Relaxed crystal structures

Ni2Si (Pnma), relaxed in r2SCAN:
{"group": "Pnma", "cell": {"a": 6.404, "b": 2.674, "c": 7.5}, "sites": [["Ni", "4c", 0.8842, 0.25, 0.098], ["Ni", "4c", 0.9487, 0.25, 0.6458], ["Si", "4c", 0.244, 0.25, 0.1279]]}

Ni2Si (I4/mcm), relaxed in r2SCAN:
{"group": "I4/mcm", "cell": {"a": 5.237, "c": 4.859}, "sites": [["Ni", "8h", 0.1639, 0.6639, 0], ["Si", "4a", 0, 0, 0.25]]}
